Relaxed surfaces of RbPbNb3MoO12 (R3m)

Miller indices refer to the conventional cell with roughly a = 5.6 Å, c = 27.8 Å. A slab's termination, or an adsorbate's site, needn't be the most stable one. Unless it was free, the lattice is the bulk crystal's, which may come from another functional.

A (11-20) slab (4 Mo, 12 Nb, 48 O, 4 Pb and 4 Rb atoms), relaxed in r2SCAN:
72
Lattice="9.7506 0 0 3.2502 9.2429 0 0 0 27.1641" pbc="T T F"
O 1.854 1.419 7.996
O 5.437 7.935 8.074
O 4.301 3.208 8.26
O 9.307 4.646 8.295
O 11.954 6.276 8.351
Rb 4.814 0.473 8.755
Pb 1.695 3.763 8.753
O 12.598 9.029 8.947
Mo 4.695 9.225 8.894
O 6.611 5.02 9.047
O 9.434 7.329 9.02
Nb 11.322 7.57 9.341
Nb 8.389 5.692 9.417
Nb 5.133 3.967 9.617
O 2.232 0.043 10.513
O 3.817 4.903 10.598
O 7.247 7.173 10.641
O 7.086 0.283 10.743
O 5.68 2.578 10.714
O 10.485 2.657 10.664
O 8.924 4.951 10.998
O 11.826 7.051 11.003
Nb 6.474 7.992 12.025
Rb 9.633 0.138 12.093
O 4.715 0.294 12.103
Mo 6.355 1.055 12.135
Nb 9.747 3.413 12.125
O 4.8 7.091 12.084
O 8.031 2.528 12.176
Nb 3.191 5.834 12.254
O 11.363 4.742 12.367
Pb 6.577 4.422 12.453
O 7.313 7.072 13.435
O 7.122 0.171 13.462
O 5.653 2.491 13.514
O 4.057 4.764 13.485
O 2.246 0.171 13.702
O 10.529 2.491 13.65
O 8.932 4.764 13.679
O 12.189 7.072 13.729
Pb 1.701 4.422 14.711
O 6.488 4.742 14.797
Nb 8.066 5.834 14.91
Mo 1.48 1.055 15.029
O 3.156 2.528 14.989
Nb 4.872 3.413 15.04
Rb 4.757 0.138 15.071
O 9.59 0.294 15.061
O 9.676 7.091 15.081
Nb 11.349 7.992 15.139
O 4.048 4.951 16.166
O 6.95 7.051 16.161
O 2.211 0.283 16.421
O 10.555 2.578 16.45
O 5.61 2.657 16.5
O 12.122 7.173 16.523
O 8.692 4.903 16.566
O 7.108 0.043 16.651
Nb 10.008 3.967 17.547
Nb 3.514 5.692 17.747
Nb 6.446 7.57 17.823
O 11.486 5.02 18.117
O 4.558 7.329 18.144
O 7.722 9.029 18.217
Mo 9.571 9.225 18.27
Rb 9.689 0.473 18.409
Pb 6.57 3.763 18.411
O 7.078 6.276 18.813
O 9.176 3.208 18.904
O 4.432 4.646 18.869
O 10.313 7.935 19.09
O 6.73 1.419 19.168

A (11-26) slab (5 Mo, 15 Nb, 60 O, 5 Pb and 5 Rb atoms), relaxed in r2SCAN with the first 28 atoms held:
90
Lattice="9.7506 0 0 3.2502 10.8223 0 0 0 27.9266" pbc="T T F"
Mo 4.875 1.428 12.039
Nb 6.5 6.866 12.056
O 5.661 0.002 12.765
O 6.456 2.655 12.786
O 2.439 5.319 12.758
O 7.314 5.316 12.762
O 8.135 8.024 12.761
O 4.036 10.776 12.843
Nb 9.751 8.772 13.217
Nb 8.126 3.443 13.266
Pb 4.875 4.297 13.787
Rb 6.5 9.942 13.929
O 4.085 1.943 13.955
O 8.96 1.903 14.022
O 9.748 4.585 13.962
O 5.683 7.288 13.97
O 10.558 7.297 13.956
O 11.429 10.068 14.006
Mo 3.25 10.786 14.443
Nb 1.625 5.402 14.46
O 1.58 1.191 15.19
O 2.439 3.852 15.166
O 7.314 3.854 15.162
O 3.26 6.56 15.165
O 8.911 9.312 15.247
O 4.036 9.36 15.169
Nb 4.875 7.308 15.621
Nb 3.25 1.979 15.67
Rb 3.227 1.099 7.226
O 5.962 1.252 7.354
O 7.322 6.53 7.406
O 1.117 2.758 7.997
O 2.88 8 8.102
Pb 5.077 7.147 8.511
Nb 6.873 1.03 8.827
Nb 8.435 6.357 8.79
O 9.855 7.561 8.888
O 8.375 2.165 9.04
O 10.745 10.135 8.979
O 9.16 4.677 9.084
O 4.205 5.05 9.135
O 5.688 9.998 9.07
Mo 10.125 2.882 9.514
Nb 11.613 8.301 9.534
O 7.25 6.715 10.234
O 0.915 1.355 10.284
O 5.724 1.359 10.372
O 1.658 4.018 10.362
O 2.335 6.66 10.419
O 3.296 9.423 10.394
Nb 3.425 4.925 10.75
Nb 4.984 10.188 10.678
O 3.365 0.676 11.527
O 5.775 8.708 11.526
Rb 8.251 0.571 11.564
O 4.166 3.332 11.567
O 9.009 3.4 11.604
Pb 10.024 5.661 11.555
O 4.88 6.034 11.589
O 10.53 8.755 11.57
Pb 9.367 3.082 16.038
Rb 11.3 8.521 16.271
O 4.136 0.455 16.387
O 8.963 0.455 16.361
O 4.786 3.132 16.402
O 10.557 5.762 16.388
O 5.684 5.857 16.409
O 6.523 8.506 16.366
Mo 8.021 9.275 16.915
Nb 6.258 4.069 17.135
O 7.337 2.4 17.608
O 8.895 7.806 17.647
O 2.454 2.257 17.657
O 8.125 5.163 17.737
O 4.006 7.789 17.69
O 9.788 10.573 17.806
Nb 8.102 0.702 17.942
Nb 9.741 5.961 17.974
O 7.346 9.862 18.505
Pb 4.466 1.29 18.699
O 5.668 4.323 18.766
O 10.509 4.524 19.026
O 11.187 7.149 18.98
O 12.177 9.843 18.964
O 9.509 1.621 19.074
Nb 1.314 2.675 19.097
Mo 2.94 8.139 19.078
Rb 6.339 7.035 19.383
O 2.343 2.247 20.44
O 3.821 7.844 20.511

A (10-14) slab (3 Mo, 9 Nb, 36 O, 3 Pb and 3 Rb atoms), relaxed in r2SCAN with the first 18 atoms held:
54
Lattice="5.6295 0 0 0 11.2999 0 0 0 26.1109" pbc="T T F"
O 1.369 4.318 11.938
O 4.261 4.318 11.938
O 1.361 1.549 11.959
O 4.268 1.549 11.959
O 1.41 7.114 11.984
O 4.22 7.114 11.984
O 1.415 9.944 11.988
O 4.214 9.944 11.988
Mo 0 2.689 12.118
Nb 2.815 5.553 12.09
Nb 0 8.364 12.1
Nb 2.815 11.125 12.145
O 0 2.905 13.887
O 2.815 0.038 13.97
Rb 2.815 2.815 14.016
O 2.815 5.759 13.987
O 0 8.518 13.982
Pb 2.815 8.241 14.173
O 2.139 10.739 6.86
O 4.173 1.592 7.472
O 3.878 4.394 7.647
O 1.358 7.349 7.57
O 4.781 10.046 7.588
O 4.059 7.12 7.729
O 1.226 1.86 7.795
O 1.039 4.64 7.79
Mo 3.405 11.297 7.838
Nb 5.592 3.025 8.083
Nb 2.654 5.664 8.076
Nb 5.458 8.241 8.068
O 2.988 11.212 9.553
Rb 0.247 0.041 9.91
O 5.501 3.021 9.92
O 2.723 5.72 9.89
O 5.596 8.422 9.858
Pb 5.609 5.536 10.393
O 1.46 7.1 15.935
O 4.139 7.162 15.928
O 1.502 9.855 15.984
O 1.4 1.437 16.127
O 4.227 1.506 16.097
O 1.459 4.361 16.088
O 4.204 4.407 16.079
O 4.387 10.034 16.069
Nb 5.623 8.367 16.196
Nb 2.732 11.269 16.24
Mo 2.802 5.551 16.292
Nb 5.599 2.748 16.383
O 2.813 5.772 17.992
O 5.607 8.53 18.001
O 2.937 11.203 18.038
O 5.598 2.881 18.118
Pb 5.271 10.916 18.081
Rb 5.625 5.671 18.705

A (10-11) slab (6 Mo, 18 Nb, 72 O, 6 Pb and 6 Rb atoms), relaxed in r2SCAN with the first 46 atoms held:
108
Lattice="9.7977 0 0 3.2346 10.7844 0 0 0 30.3174" pbc="T T F"
Nb 4.787 4.441 12.184
Nb 6.404 9.834 12.184
O 0.951 2.653 12.686
O 2.568 8.046 12.686
O 5.78 2.677 12.752
Rb 1.629 5.389 12.764
O 6.587 5.368 12.752
O 7.397 8.069 12.752
Rb 3.247 10.781 12.764
O 8.204 10.761 12.752
Nb 6.412 1.016 13.388
Nb 8.029 6.408 13.388
O 8.234 1.947 13.958
O 4.194 4.619 13.989
O 9.038 4.627 13.958
O 9.851 7.339 13.958
O 5.811 10.012 13.989
O 10.655 10.02 13.958
Nb 9.596 2.999 14.602
Nb 11.213 8.391 14.602
O 0.951 1.136 15.165
O 5.78 1.205 15.157
O 1.786 3.92 15.165
Pb 6.27 3.997 15.212
O 2.568 6.528 15.165
O 7.397 6.597 15.157
O 3.403 9.312 15.165
Pb 7.887 9.389 15.212
Mo 3.101 4.947 15.794
Mo 4.718 10.339 15.794
O 3.363 0.42 16.324
O 4.194 3.191 16.324
O 9.038 3.167 16.345
O 4.98 5.812 16.324
O 5.811 8.583 16.324
O 10.655 8.559 16.345
Nb 4.787 1.503 16.986
Nb 6.404 6.895 16.986
O 2.568 5.107 17.488
O 4.186 10.499 17.488
Rb 1.629 2.45 17.566
O 6.587 2.43 17.553
O 7.397 5.131 17.553
Rb 3.247 7.842 17.566
O 8.204 7.822 17.553
O 9.014 10.523 17.553
O 6.118 4.019 7.395
O 7.634 9.507 7.393
Rb 10.488 2.722 7.479
O 7.801 2.018 8.742
O 8.636 4.803 8.735
Nb 7.018 3.771 8.841
O 9.183 7.398 8.839
Nb 8.539 9.2 8.825
O 10.083 10.326 8.853
O 2.492 2.19 9.415
O 4.087 7.589 9.455
Nb 8.151 0.483 9.897
Nb 9.771 5.904 9.888
O 9.889 1.443 10.302
O 5.877 4.11 10.296
O 10.692 4.137 10.302
O 11.449 6.839 10.328
O 7.421 9.536 10.289
O 12.271 9.558 10.332
Pb 4.465 1.598 10.404
Pb 6.068 6.994 10.418
Mo 1.489 2.495 10.935
Mo 3.073 7.897 10.906
O 7.305 0.809 11.401
O 8.886 6.093 11.394
O 2.564 0.747 11.536
O 3.35 3.363 11.526
O 4.168 6.117 11.526
O 4.96 8.767 11.535
Nb 8.111 3.395 18.222
Nb 9.74 8.876 18.226
O 4.197 1.668 18.731
O 5.828 7.079 18.725
O 8.946 1.738 18.803
O 9.747 4.425 18.79
O 10.523 7.123 18.818
O 11.337 9.811 18.829
Nb 11.178 5.463 19.6
Nb 9.525 0.079 19.723
Pb 7.898 6.448 19.691
Pb 6.097 1.087 19.949
O 2.414 3.663 20.02
O 7.279 3.714 20.005
O 3.192 6.417 19.992
O 8.804 9.096 19.99
O 1.537 1.06 20.144
O 3.905 9.066 20.119
Mo 2.797 2.126 20.909
Mo 4.345 7.482 20.926
O 8.687 0.352 21.194
O 10.471 5.651 21.182
O 3.913 0.472 21.266
O 4.681 2.845 21.257
O 5.447 5.846 21.286
O 6.137 8.245 21.313
Nb 6.06 4.104 21.472
Nb 7.572 9.428 21.464
O 2.174 2.462 22.443
O 3.58 7.567 22.429
O 6.816 3.921 23.01
O 8.381 9.157 22.956
Rb 1.988 5.275 23.488
